Relaxed point defects in Y2CS (P63/mmc)

Each is one defect in a periodic cell, named by the atoms that it adds and removes. Nearby atoms may have rearranged, and its site needn't be the most stable one. Unless it was free, the lattice is the bulk crystal's, which may come from another functional.

S in place of one Y atom (C14S15Y27, charge -1), loosely relaxed in r2SCAN:
56
Lattice="-7.4214 -6.4271 0 -9.2767 3.2135 0 0 0 -12.8961" pbc="T T T"
C -12.945 -3.235 -12.854
C -7.396 -0.059 -12.882
C -11.225 -0.048 -12.858
C -3.674 0.022 -12.857
S -7.503 -3.813 -12.376
Y -11.122 -4.333 -11.485
Y -13.014 -1.116 -11.494
Y -9.202 -1.066 -11.519
Y -5.642 -1.078 -11.503
Y -1.836 -1.076 -11.519
Y -7.464 2.159 -11.533
S -3.716 -2.167 -9.66
S -11.102 -2.147 -9.673
S -9.289 1.068 -9.659
S -5.558 1.07 -9.662
S -9.321 -5.387 -9.617
S -14.801 -2.177 -9.606
S -7.418 -2.046 -9.554
Y -7.418 -4.29 -7.886
Y -11.116 -4.308 -7.776
Y -13 -1.086 -7.779
Y -9.273 -1.07 -7.766
Y -5.569 -1.064 -7.766
Y -1.863 -1.06 -7.777
Y -7.412 2.159 -7.782
C -12.989 -3.226 -6.413
C -9.286 -3.216 -6.436
C -5.557 -3.213 -6.437
C -11.133 -0.004 -6.429
C -7.415 0.005 -6.409
C -3.7 0 -6.413
C -9.276 3.21 -6.434
Y -9.263 -5.355 -5.107
Y -11.139 -2.156 -5.097
Y -7.42 -2.154 -5.134
Y -3.708 -2.162 -5.092
Y -14.843 -2.137 -5.104
Y -9.283 1.084 -5.11
Y -5.559 1.077 -5.091
S -9.298 -1.077 -3.263
S -11.1 -4.307 -3.176
S -7.415 -4.291 -3.22
S -12.993 -1.092 -3.169
S -5.541 -1.051 -3.232
S -1.894 -1.073 -3.192
S -7.422 2.139 -3.208
Y -7.424 -2.008 -1.461
Y -9.323 1.027 -1.377
Y -9.198 -5.376 -1.273
Y -14.971 -2.193 -1.268
Y -11.125 -2.152 -1.303
Y -3.754 -2.171 -1.291
Y -5.546 1.112 -1.309
C -5.732 -3.186 -0.059
C -9.149 -3.119 -0.111
C -9.196 2.913 -0.072

S in place of one Y atom (C14S15Y27, charge -3), loosely relaxed in r2SCAN:
56
Lattice="-7.4214 -6.4271 0 -9.2767 3.2135 0 0 0 -12.8961" pbc="T T T"
C -13.035 -3.224 -12.862
C -7.367 -0.13 -12.878
C -11.09 0.023 -12.88
S -8.256 -3.913 -12.28
Y -11.092 -4.303 -11.553
Y -5.565 -1.16 -11.551
Y -9.256 -1.079 -11.559
Y -1.744 -1.009 -11.567
Y -13.019 -1.025 -11.547
Y -7.434 2.161 -11.54
S -11.091 -2.16 -9.652
S -14.783 -2.181 -9.584
S -3.682 -2.155 -9.635
S -9.272 1.057 -9.643
S -5.541 1.056 -9.644
S -9.361 -5.424 -9.518
S -7.395 -2.057 -9.545
Y -7.407 -4.295 -7.883
Y -11.121 -4.302 -7.769
Y -12.976 -1.086 -7.787
Y -9.263 -1.082 -7.777
Y -5.556 -1.074 -7.777
Y -1.849 -1.085 -7.772
Y -7.395 2.149 -7.781
C -12.985 -3.217 -6.413
C -9.267 -3.216 -6.43
C -5.543 -3.224 -6.434
C -11.119 -0.008 -6.415
C -7.405 -0.011 -6.411
C -3.698 -0.004 -6.397
C -9.266 3.196 -6.431
Y -9.257 -5.355 -5.114
Y -7.399 -2.157 -5.106
Y -3.705 -2.151 -5.091
Y -14.843 -2.15 -5.091
Y -11.114 -2.149 -5.091
Y -9.248 1.069 -5.093
Y -5.561 1.065 -5.089
S -13.011 -1.067 -3.253
S -1.816 -1.058 -3.256
S -11.139 -4.303 -3.231
S -7.42 -4.291 -3.199
S -9.243 -1.108 -3.249
S -5.569 -1.062 -3.219
S -7.394 2.157 -3.214
Y -9.281 1.011 -1.359
Y -9.307 -5.367 -1.344
Y -7.377 -2.175 -1.287
Y -11.224 -2.103 -1.337
Y -3.65 -2.129 -1.345
Y -5.569 1.087 -1.28
Y -14.945 -2.101 -1.161
C -9.561 -3.043 -0.191
C -5.257 -3.115 -0.065
C -9.161 2.902 -0.052
C -3.646 0.073 -0.002

S in place of one Y atom (C14S15Y27, charge -2, atomic moments summing to 0.7 μB), loosely relaxed in r2SCAN:
56
Lattice="-7.4214 -6.4271 0 -9.2767 3.2135 0 0 0 -12.8961" pbc="T T T"
C -13.024 -3.231 -12.855
C -7.369 -0.122 -12.873
C -11.145 0.003 -12.881
C -3.645 0.058 -12.883
S -8.168 -3.877 -12.294
Y -11.096 -4.311 -11.54
Y -12.965 -1.07 -11.519
Y -9.235 -1.08 -11.545
Y -5.576 -1.102 -11.516
Y -1.755 -1.02 -11.548
Y -7.447 2.16 -11.53
S -11.084 -2.163 -9.657
S -5.541 1.071 -9.655
S -14.781 -2.169 -9.61
S -3.687 -2.158 -9.648
S -7.391 -2.05 -9.554
S -9.277 1.06 -9.645
S -9.357 -5.417 -9.537
Y -7.406 -4.296 -7.885
Y -11.121 -4.303 -7.764
Y -12.985 -1.081 -7.783
Y -9.258 -1.08 -7.771
Y -5.559 -1.071 -7.771
Y -1.852 -1.077 -7.769
Y -7.398 2.156 -7.783
C -12.987 -3.214 -6.414
C -9.268 -3.22 -6.432
C -5.547 -3.216 -6.432
C -11.122 -0.009 -6.419
C -7.409 -0.003 -6.409
C -3.703 -0.005 -6.4
C -9.265 3.198 -6.428
Y -9.26 -5.359 -5.112
Y -7.41 -2.152 -5.11
Y -3.703 -2.153 -5.092
Y -14.844 -2.143 -5.095
Y -11.115 -2.149 -5.095
Y -9.258 1.066 -5.095
Y -5.559 1.073 -5.091
S -11.132 -4.307 -3.219
S -7.421 -4.293 -3.201
S -13.007 -1.071 -3.231
S -9.258 -1.103 -3.239
S -5.562 -1.058 -3.217
S -1.843 -1.071 -3.227
S -7.403 2.151 -3.208
Y -9.281 1.012 -1.364
Y -9.284 -5.369 -1.336
Y -11.203 -2.121 -1.342
Y -7.379 -2.138 -1.337
Y -3.673 -2.139 -1.332
Y -5.564 1.092 -1.292
Y -14.942 -2.159 -1.217
C -9.505 -3.049 -0.183
C -5.332 -3.123 -0.084
C -9.167 2.905 -0.064

C in place of one S atom (C15S13Y28, charge -2), loosely relaxed in r2SCAN:
56
Lattice="-7.4214 -6.4271 0 -9.2767 3.2135 0 0 0 -12.8961" pbc="T T T"
C -7.432 0.045 -12.887
Y -11.131 -4.295 -11.584
Y -7.418 -4.295 -11.585
Y -13.012 -1.091 -11.588
Y -9.254 -1.095 -11.59
Y -5.584 -1.082 -11.593
Y -1.86 -1.065 -11.582
Y -7.414 2.137 -11.586
S -9.27 -5.364 -9.679
S -7.426 -2.151 -9.676
S -14.85 -2.145 -9.672
S -11.127 -2.148 -9.675
S -3.712 -2.143 -9.679
S -9.278 1.064 -9.682
S -5.562 1.065 -9.675
Y -11.127 -4.298 -7.765
Y -7.431 -4.286 -7.766
Y -13.005 -1.084 -7.768
Y -9.259 -1.08 -7.762
Y -5.578 -1.083 -7.763
Y -1.855 -1.059 -7.767
Y -7.423 2.137 -7.764
C -12.949 -3.221 -6.467
C -5.563 -3.223 -6.45
C -7.424 0.04 -6.465
C -7.426 -6.422 -6.44
C -9.266 -3.216 -6.441
C -11.131 -0.008 -6.44
C -3.728 -0.035 -6.447
Y -11.158 -2.147 -5.114
Y -3.713 -2.133 -5.115
Y -9.261 1.055 -5.12
Y -5.559 1.069 -5.116
Y -9.164 -5.296 -4.985
Y -7.418 -2.305 -4.962
Y -14.957 -2.074 -4.972
S -11.153 -4.274 -3.227
C -7.393 -4.259 -3.235
S -12.952 -1.078 -3.223
S -1.867 -1.097 -3.234
S -9.288 -1.044 -3.234
S -5.538 -1.045 -3.225
S -7.414 2.104 -3.227
Y -9.165 -5.31 -1.465
Y -7.423 -2.313 -1.503
Y -14.963 -2.08 -1.481
Y -11.144 -2.149 -1.339
Y -3.702 -2.132 -1.342
Y -9.269 1.048 -1.34
Y -5.563 1.066 -1.342
C -7.427 -6.421 -0.012
C -12.948 -3.222 -0.001
C -9.265 -3.227 -0.013
C -5.558 -3.218 -0.015
C -11.131 -0.008 -0.008
C -3.728 -0.026 -0.01

C in place of one S atom (C15S13Y28, charge -1, atomic moments summing to 0.5 μB), loosely relaxed in r2SCAN:
56
Lattice="-7.4214 -6.4271 0 -9.2767 3.2135 0 0 0 -12.8961" pbc="T T T"
Y -11.132 -4.296 -11.582
Y -7.422 -4.294 -11.567
Y -13.005 -1.087 -11.579
Y -9.267 -1.081 -11.575
Y -5.574 -1.081 -11.578
Y -1.856 -1.073 -11.573
Y -7.425 2.135 -11.578
S -9.275 -5.361 -9.679
S -11.132 -2.152 -9.68
S -7.424 -2.151 -9.674
S -14.845 -2.148 -9.675
S -3.71 -2.149 -9.677
S -9.277 1.065 -9.675
S -5.563 1.067 -9.677
Y -11.128 -4.294 -7.773
Y -7.425 -4.294 -7.785
Y -12.997 -1.087 -7.775
Y -9.274 -1.083 -7.778
Y -5.572 -1.081 -7.773
Y -1.859 -1.064 -7.779
Y -7.42 2.136 -7.773
C -12.969 -3.224 -6.454
C -7.421 0.018 -6.461
C -9.268 -3.215 -6.44
C -5.567 -3.224 -6.444
C -11.13 -0.004 -6.44
C -3.709 -0.019 -6.446
C -0.004 -0.003 -6.447
Y -11.145 -2.146 -5.117
Y -3.706 -2.132 -5.112
Y -9.26 1.049 -5.114
Y -5.568 1.068 -5.117
Y -9.185 -5.321 -5.042
Y -7.42 -2.245 -5.017
Y -14.936 -2.108 -5.032
S -11.105 -4.285 -3.233
C -7.393 -4.234 -3.231
S -13.014 -1.076 -3.23
S -9.297 -1.066 -3.228
S -5.553 -1.071 -3.226
S -1.845 -1.075 -3.229
S -7.403 2.117 -3.225
Y -9.191 -5.319 -1.414
Y -7.423 -2.241 -1.438
Y -14.94 -2.103 -1.426
Y -11.147 -2.152 -1.341
Y -3.702 -2.134 -1.347
Y -9.265 1.049 -1.341
Y -5.56 1.072 -1.34
C -7.426 -6.422 -0.013
C -12.969 -3.224 0
C -9.271 -3.215 -0.014
C -5.565 -3.22 -0.016
C -11.128 -0.009 -0.014
C -7.419 0.022 -0.003
C -3.709 -0.024 -0.008

C in place of one Y atom (C15S14Y27, charge +1), loosely relaxed in r2SCAN:
56
Lattice="-7.4214 -6.4271 0 -9.2767 3.2135 0 0 0 -12.8961" pbc="T T T"
C -12.981 -3.192 -12.851
C -11 -0.036 -12.868
C -7.623 -5.941 -12.777
C -8.973 -3.611 -12.804
C -7.449 0.036 -12.84
C -8.177 -4.704 -12.633
Y -11.097 -4.365 -11.485
Y -5.594 -1.158 -11.509
Y -13.023 -1.054 -11.501
Y -1.904 -0.984 -11.498
Y -9.23 -1.022 -11.438
Y -7.368 2.207 -11.441
S -11.094 -2.141 -9.691
S -3.699 -2.139 -9.678
S -9.279 1.115 -9.705
S -5.565 1.077 -9.692
S -9.342 -5.395 -9.587
S -14.783 -2.16 -9.616
S -7.408 -2.086 -9.613
Y -7.405 -4.28 -7.895
Y -11.118 -4.284 -7.774
Y -12.985 -1.076 -7.777
Y -9.25 -1.066 -7.775
Y -5.578 -1.069 -7.775
Y -1.851 -1.057 -7.77
Y -7.406 2.177 -7.761
C -7.415 -6.422 -6.433
C -12.983 -3.211 -6.416
C -9.27 -3.198 -6.441
C -5.55 -3.206 -6.44
C -11.118 0.001 -6.429
C -7.401 0.009 -6.409
C -3.706 0.007 -6.41
Y -9.253 -5.33 -5.157
Y -14.836 -2.13 -5.109
Y -11.112 -2.126 -5.119
Y -7.398 -2.148 -5.11
Y -3.711 -2.137 -5.116
Y -9.248 1.077 -5.116
Y -5.563 1.079 -5.092
S -7.428 -4.281 -3.199
S -11.178 -4.229 -3.201
S -12.964 -1.081 -3.188
S -5.558 -1.056 -3.191
S -1.8 -1.114 -3.235
S -9.246 -1.114 -3.132
S -7.444 2.182 -3.141
Y -9.5 -5.475 -1.568
Y -3.689 -2.128 -1.357
Y -9.257 0.948 -1.357
Y -7.28 -2.218 -1.276
Y -11.194 -2.09 -1.335
Y -14.847 -1.994 -1.266
Y -5.629 1.093 -1.296
C -5.357 -3.102 -0.134
C -3.7 0.021 0.001

C in place of one Y atom (C15S14Y27, charge -1), loosely relaxed in r2SCAN:
56
Lattice="-7.4214 -6.4271 0 -9.2767 3.2135 0 0 0 -12.8961" pbc="T T T"
C -12.995 -3.237 -12.869
C -11.069 -0.101 -12.881
C -7.375 -0.092 -12.876
C -3.628 0.047 -12.869
C -8.763 -3.527 -12.242
Y -11.158 -4.372 -11.47
Y -5.597 -1.168 -11.516
Y -13.01 -1.057 -11.539
Y -9.237 -1.025 -11.491
Y -1.787 -1.003 -11.53
Y -7.45 2.204 -11.532
S -11.092 -2.157 -9.68
S -3.69 -2.176 -9.667
S -5.568 1.046 -9.679
S -9.266 1.073 -9.67
S -9.36 -5.437 -9.556
S -14.772 -2.199 -9.612
S -7.398 -2.05 -9.562
Y -7.416 -4.297 -7.903
Y -11.117 -4.314 -7.775
Y -12.978 -1.098 -7.792
Y -9.254 -1.087 -7.777
Y -5.561 -1.084 -7.774
Y -1.853 -1.082 -7.774
Y -7.399 2.146 -7.775
C -5.548 -3.231 -6.451
C -12.978 -3.235 -6.427
C -9.274 -3.222 -6.44
C -11.118 -0.018 -6.432
C -7.401 -0.014 -6.414
C -3.696 -0.009 -6.409
C -9.264 3.192 -6.438
Y -9.257 -5.361 -5.113
Y -14.844 -2.157 -5.118
Y -11.114 -2.157 -5.112
Y -7.405 -2.163 -5.12
Y -3.697 -2.158 -5.116
Y -9.249 1.057 -5.103
Y -5.547 1.07 -5.088
S -13.031 -1.061 -3.263
S -11.108 -4.304 -3.198
S -7.409 -4.291 -3.186
S -9.257 -1.118 -3.233
S -5.541 -1.069 -3.218
S -1.824 -1.092 -3.247
S -7.388 2.134 -3.205
Y -3.664 -2.115 -1.352
Y -11.3 -2.045 -1.43
Y -9.237 0.988 -1.357
Y -9.207 -5.492 -1.329
Y -14.919 -2.121 -1.254
Y -7.262 -2.128 -1.326
Y -5.535 1.09 -1.306
C -9.459 -3.112 -0.334
C -9.296 2.985 -0.155
C -5.369 -3.112 -0.146

Y in place of one S atom (C14S13Y29, charge +3), relaxed in r2SCAN:
56
Lattice="-7.4214 -6.4271 0 -9.2767 3.2135 0 0 0 -12.8961" pbc="T T T"
C -9.327 -3.167 -12.859
C -5.512 -3.171 -12.868
C -11.12 0.039 -12.88
C -3.749 0.043 -12.853
C -12.969 -3.187 -12.829
Y -7.411 -4.277 -11.607
Y -1.873 -1.077 -11.563
Y -7.379 2.122 -11.551
Y -9.264 -1.064 -11.508
Y -5.588 -1.075 -11.514
Y -12.939 -1.025 -11.466
Y -11.159 -4.238 -11.445
S -9.251 -5.351 -9.712
S -7.42 -2.156 -9.697
S -14.863 -2.145 -9.72
S -11.118 -2.108 -9.661
S -3.693 -2.099 -9.687
S -9.274 1.12 -9.709
S -5.594 1.086 -9.682
Y -11.142 -4.269 -7.839
Y -7.42 -4.278 -7.815
Y -12.979 -1.053 -7.835
Y -9.27 -1.068 -7.815
Y -5.588 -1.07 -7.823
Y -1.855 -1.072 -7.816
Y -7.418 2.144 -7.811
C -12.998 -3.189 -6.486
C -9.303 -3.199 -6.488
C -5.545 -3.191 -6.491
C -11.126 0.018 -6.48
C -7.412 -0.019 -6.456
C -3.711 0.037 -6.492
C -7.414 -6.411 -6.388
Y -9.384 -5.32 -5.235
Y -14.728 -2.113 -5.232
Y -3.733 -2.147 -5.162
Y -9.282 1.036 -5.176
Y -5.557 1.044 -5.158
Y -7.418 -2.168 -5.13
Y -11.11 -2.127 -5.14
S -1.935 -1.086 -3.279
S -7.33 2.159 -3.264
S -11.134 -4.271 -3.241
S -9.253 -1.1 -3.232
S -5.595 -1.09 -3.222
S -12.979 -1.036 -3.24
Y -7.431 -5.966 -2.711
Y -7.396 -2.194 -1.359
Y -11.078 -2.106 -1.322
Y -3.711 -2.108 -1.321
Y -9.264 0.912 -1.317
Y -5.601 1.041 -1.325
Y -9.621 -5.223 -1.191
Y -14.481 -2.034 -1.199
C -7.429 -6.314 -0.381
C -7.417 0.003 -0.006

Y in place of one S atom (C14S13Y29, charge +5), loosely relaxed in r2SCAN:
56
Lattice="-7.4214 -6.4271 0 -9.2767 3.2135 0 0 0 -12.8961" pbc="T T T"
C -13.02 -3.255 -12.856
C -9.316 -3.229 -12.88
C -11.165 -0.018 -12.876
C -7.45 -0.013 -12.853
C -3.728 0.004 -12.89
C -9.291 3.176 -12.892
Y -7.436 -4.304 -11.551
Y -11.132 -4.308 -11.519
Y -12.992 -1.083 -11.532
Y -9.321 -1.08 -11.511
Y -5.579 -1.089 -11.53
Y -1.876 -1.096 -11.53
Y -7.449 2.114 -11.499
S -9.264 -5.364 -9.659
S -11.17 -2.161 -9.678
S -5.565 1.042 -9.675
S -9.322 1.058 -9.688
S -7.419 -2.177 -9.635
S -3.758 -2.176 -9.641
S -14.861 -2.117 -9.642
Y -11.108 -4.308 -7.854
Y -9.337 -1.068 -7.901
Y -1.875 -1.094 -7.853
Y -5.583 -1.017 -7.851
Y -7.455 2.108 -7.927
Y -12.932 -1.13 -7.838
Y -7.437 -4.3 -7.706
C -12.972 -3.286 -6.538
C -9.321 -3.204 -6.461
C -11.181 -0.021 -6.476
C -7.443 0.04 -6.548
C -3.731 -0.03 -6.454
C -9.292 3.172 -6.452
C -5.738 -3.31 -5.944
Y -14.688 -2.513 -5.301
Y -7.655 -1.82 -5.294
Y -9.371 -5.403 -5.179
Y -11.119 -2.19 -5.139
Y -3.628 -2.137 -5.146
Y -5.528 1.035 -5.146
Y -9.343 1.116 -5.13
Y -6.16 -3.575 -3.659
S -11.093 -4.32 -3.234
S -13.032 -1.132 -3.2
S -9.291 -1.128 -3.218
S -5.663 -1.091 -3.204
S -1.856 -1.028 -3.236
S -7.454 2.171 -3.221
Y -9.359 -5.404 -1.257
Y -11.108 -2.175 -1.301
Y -3.689 -2.158 -1.295
Y -9.329 1.088 -1.328
Y -5.566 1.068 -1.301
Y -14.764 -2.291 -1.172
Y -7.503 -1.997 -1.175
C -5.605 -3.227 -0.106

Y in place of one S atom (C14S13Y29, charge +4, atomic moments summing to 0.5 μB), relaxed in r2SCAN:
56
Lattice="-7.4214 -6.4271 0 -9.2767 3.2135 0 0 0 -12.8961" pbc="T T T"
C -13.021 -3.251 -12.858
C -9.32 -3.214 -12.867
C -11.167 -0.014 -12.883
C -9.29 3.172 -12.872
C -7.445 -0.022 -12.85
Y -11.128 -4.319 -11.529
Y -7.453 -4.304 -11.542
Y -12.994 -1.089 -11.538
Y -9.323 -1.077 -11.512
Y -5.581 -1.086 -11.535
Y -1.873 -1.08 -11.535
Y -7.448 2.115 -11.506
S -9.271 -5.365 -9.654
S -11.178 -2.169 -9.675
S -5.568 1.033 -9.671
S -9.321 1.059 -9.685
S -7.424 -2.174 -9.635
S -3.76 -2.178 -9.643
S -14.867 -2.123 -9.643
Y -9.348 -1.075 -7.898
Y -7.457 2.095 -7.917
Y -11.114 -4.319 -7.846
Y -12.951 -1.126 -7.83
Y -1.879 -1.083 -7.847
Y -5.585 -1.031 -7.832
Y -7.444 -4.302 -7.723
C -12.98 -3.277 -6.529
C -9.339 -3.201 -6.477
C -11.185 -0.019 -6.476
C -7.449 0.016 -6.535
C -3.723 -0.024 -6.452
C -9.284 3.153 -6.483
C -5.724 -3.304 -5.982
Y -14.727 -2.514 -5.295
Y -7.677 -1.863 -5.281
Y -9.309 -5.369 -5.132
Y -11.136 -2.184 -5.14
Y -3.614 -2.115 -5.149
Y -5.53 1.035 -5.146
Y -9.342 1.103 -5.135
Y -6.083 -3.532 -3.653
S -11.115 -4.313 -3.239
S -12.994 -1.141 -3.198
S -9.312 -1.101 -3.22
S -5.655 -1.054 -3.199
S -1.863 -1.051 -3.229
S -7.439 2.139 -3.225
Y -9.303 -5.368 -1.302
Y -11.119 -2.172 -1.298
Y -3.695 -2.151 -1.294
Y -9.314 1.081 -1.318
Y -5.561 1.071 -1.298
Y -14.795 -2.292 -1.19
Y -7.518 -2.025 -1.194
C -5.615 -3.237 -0.094
C -3.715 0.001 -0.002

Y in place of one C atom (C13S14Y29, charge +3), relaxed in r2SCAN:
56
Lattice="-7.4214 -6.4271 0 -9.2767 3.2135 0 0 0 -12.8961" pbc="T T T"
C -13.032 -3.304 -12.797
C -9.355 -3.268 -12.822
C -3.665 -0.06 -12.829
C -11.107 0.008 -12.803
C -7.461 -0.002 -12.824
Y -7.462 -4.22 -11.467
Y -5.582 -1.165 -11.53
Y -13.042 -1.14 -11.49
Y -11.137 -4.363 -11.446
Y -1.94 -1.164 -11.377
Y -9.354 -1.087 -11.406
Y -7.322 1.967 -11.365
S -9.271 -5.402 -9.657
S -14.892 -2.186 -9.682
S -11.185 -2.194 -9.646
S -7.436 -2.188 -9.649
S -3.759 -2.203 -9.648
S -9.3 1.043 -9.631
S -5.561 0.963 -9.624
Y -11.156 -4.334 -7.783
Y -7.453 -4.347 -7.76
Y -13.018 -1.124 -7.756
Y -9.319 -1.112 -7.776
Y -1.887 -1.125 -7.761
Y -7.456 2.093 -7.766
Y -5.598 -1.126 -7.745
C -13.023 -3.257 -6.441
C -9.317 -3.258 -6.443
C -5.6 -3.271 -6.362
C -3.737 -0.05 -6.438
C -11.162 -0.044 -6.43
C -7.46 -0.045 -6.437
C -9.306 3.158 -6.429
Y -7.509 -2.16 -5.154
Y -9.361 -5.429 -5.133
Y -14.894 -2.25 -5.143
Y -11.132 -2.217 -5.127
Y -3.704 -2.17 -5.13
Y -9.314 1.016 -5.094
Y -5.605 1.077 -5.13
S -7.632 -4.411 -3.262
S -5.595 -0.943 -3.299
S -11.18 -4.333 -3.173
S -12.905 -1.231 -3.215
S -9.356 -1.125 -3.182
S -1.837 -1.09 -3.162
S -7.458 2.059 -3.158
Y -5.638 -3.243 -2.414
Y -9.425 -5.309 -1.322
Y -11.208 -2.22 -1.262
Y -9.304 0.907 -1.328
Y -5.581 0.966 -1.28
Y -14.781 -2.551 -1.156
Y -7.798 -2.065 -1.167
Y -3.423 -2.048 -1.203
C -5.613 -3.324 -0.083

Y in place of one C atom (C13S14Y29, charge +5), loosely relaxed in r2SCAN:
56
Lattice="-7.4214 -6.4271 0 -9.2767 3.2135 0 0 0 -12.8961" pbc="T T T"
C -12.998 -3.183 -12.8
C -9.294 -3.243 -12.807
C -5.569 -3.215 -12.818
C -11.101 -0.001 -12.803
C -7.427 0.012 -12.816
C -3.705 -0.003 -12.818
Y -11.137 -4.275 -11.403
Y -7.432 -4.149 -11.426
Y -12.984 -1.082 -11.395
Y -9.291 -1.072 -11.402
Y -5.566 -1.071 -11.449
Y -1.974 -1.14 -11.432
Y -7.309 2.068 -11.427
S -9.243 -5.377 -9.678
S -14.885 -2.16 -9.682
S -9.275 1.113 -9.674
S -11.132 -2.14 -9.625
S -7.415 -2.137 -9.633
S -3.721 -2.137 -9.634
S -5.567 1.059 -9.632
Y -11.127 -4.276 -7.78
Y -12.981 -1.082 -7.776
Y -9.29 -1.071 -7.774
Y -5.565 -1.072 -7.776
Y -7.425 -4.284 -7.746
Y -1.857 -1.078 -7.746
Y -7.416 2.146 -7.75
C -12.985 -3.199 -6.436
C -9.281 -3.211 -6.442
C -5.565 -3.211 -6.438
C -11.133 0.002 -6.436
C -7.426 0.001 -6.448
C -3.712 0.011 -6.445
C -9.277 3.209 -6.334
Y -9.34 -5.306 -5.168
Y -14.766 -2.108 -5.167
Y -9.282 0.991 -5.163
Y -3.762 -2.165 -5.135
Y -11.127 -2.14 -5.103
Y -7.41 -2.077 -5.136
Y -5.513 1.034 -5.142
S -7.454 -4.092 -3.263
S -7.249 2.056 -3.254
S -11.18 -4.26 -3.179
S -2.016 -1.163 -3.236
S -9.27 -1.111 -3.172
S -12.952 -1.048 -3.175
S -5.563 -1.072 -3.147
Y -16.688 -3.207 -2.623
Y -7.386 -2.169 -1.277
Y -11.133 -2.143 -1.284
Y -3.71 -2.102 -1.276
Y -5.605 1.053 -1.277
Y -9.616 -5.162 -1.219
Y -14.512 -1.943 -1.201
Y -9.28 0.692 -1.215

Y in place of one C atom (C13S14Y29, charge +4, atomic moments summing to 0.6 μB), relaxed in r2SCAN:
56
Lattice="-7.4214 -6.4271 0 -9.2767 3.2135 0 0 0 -12.8961" pbc="T T T"
C -13.033 -3.302 -12.796
C -9.351 -3.27 -12.822
C -3.666 -0.059 -12.828
C -11.109 0.01 -12.801
C -7.468 0.003 -12.823
Y -7.469 -4.216 -11.465
Y -5.581 -1.159 -11.519
Y -13.033 -1.141 -11.486
Y -11.135 -4.362 -11.441
Y -1.943 -1.163 -11.368
Y -9.358 -1.083 -11.401
Y -7.324 1.972 -11.359
S -9.269 -5.402 -9.66
S -14.892 -2.184 -9.691
S -7.434 -2.185 -9.656
S -11.19 -2.194 -9.648
S -3.766 -2.207 -9.65
S -9.301 1.042 -9.633
S -5.562 0.962 -9.626
Y -11.156 -4.336 -7.783
Y -7.454 -4.346 -7.757
Y -13.018 -1.128 -7.752
Y -9.321 -1.113 -7.773
Y -1.885 -1.128 -7.761
Y -7.459 2.09 -7.764
Y -5.603 -1.126 -7.741
C -13.023 -3.266 -6.443
C -9.317 -3.26 -6.444
C -5.601 -3.272 -6.357
C -3.739 -0.055 -6.436
C -11.164 -0.045 -6.427
C -7.466 -0.048 -6.435
C -9.308 3.158 -6.431
Y -7.506 -2.16 -5.155
Y -9.361 -5.43 -5.135
Y -14.889 -2.256 -5.149
Y -11.13 -2.221 -5.133
Y -3.696 -2.169 -5.138
Y -9.313 1.021 -5.093
Y -5.603 1.072 -5.131
S -7.64 -4.414 -3.259
S -5.609 -0.948 -3.279
S -11.185 -4.331 -3.163
S -12.895 -1.237 -3.219
S -9.355 -1.126 -3.179
S -1.837 -1.09 -3.156
S -7.456 2.063 -3.153
Y -5.632 -3.26 -2.447
Y -9.418 -5.306 -1.326
Y -11.197 -2.216 -1.26
Y -9.299 0.911 -1.335
Y -5.575 0.971 -1.277
Y -14.772 -2.551 -1.154
Y -7.78 -2.049 -1.161
Y -3.424 -2.042 -1.199
C -5.63 -3.323 -0.117
